Relaxed crystal structures

NbAl2 (Cmmm), relaxed in r2SCAN:
{"group": "Cmmm", "cell": {"a": 12.503, "b": 3.937, "c": 3.925}, "sites": [["Nb", "4g", 0.3511, 0, 0], ["Al", "4h", 0.1769, 0, 0.5], ["Al", "2c", 0.5, 0, 0.5], ["Al", "2a", 0, 0, 0]]}

NbGa2 (I41/amd), relaxed in r2SCAN:
{"group": "I4_1/amd", "origin": 2, "cell": {"a": 3.861, "c": 25.905}, "sites": [["Nb", "8e", 0, 0.25, 0.303], ["Ga", "8e", 0, 0.25, 0.1249], ["Ga", "8e", 0, 0.25, 0.7837]]}

NbGa2 (Pnma), relaxed in r2SCAN:
{"group": "Pnma", "cell": {"a": 5.531, "b": 3.846, "c": 9.059}, "sites": [["Nb", "4c", 0.1272, 0.25, 0.1179], ["Ga", "4c", 0.1278, 0.25, 0.4437], ["Ga", "4c", 0.1557, 0.25, 0.7798]]}

NbGa2 (Cmmm), relaxed in r2SCAN:
{"group": "Cmmm", "cell": {"a": 13.002, "b": 3.861, "c": 3.849}, "sites": [["Nb", "4g", 0.3562, 0, 0], ["Ga", "4h", 0.183, 0, 0.5], ["Ga", "2c", 0.5, 0, 0.5], ["Ga", "2a", 0, 0, 0]]}

NbGa2 (Fddd), relaxed in r2SCAN:
{"group": "Fddd", "origin": 1, "cell": {"a": 8.558, "b": 5.111, "c": 9.056}, "sites": [["Nb", "8a", 0, 0, 0], ["Ga", "16e", 0.3324, 0, 0]]}
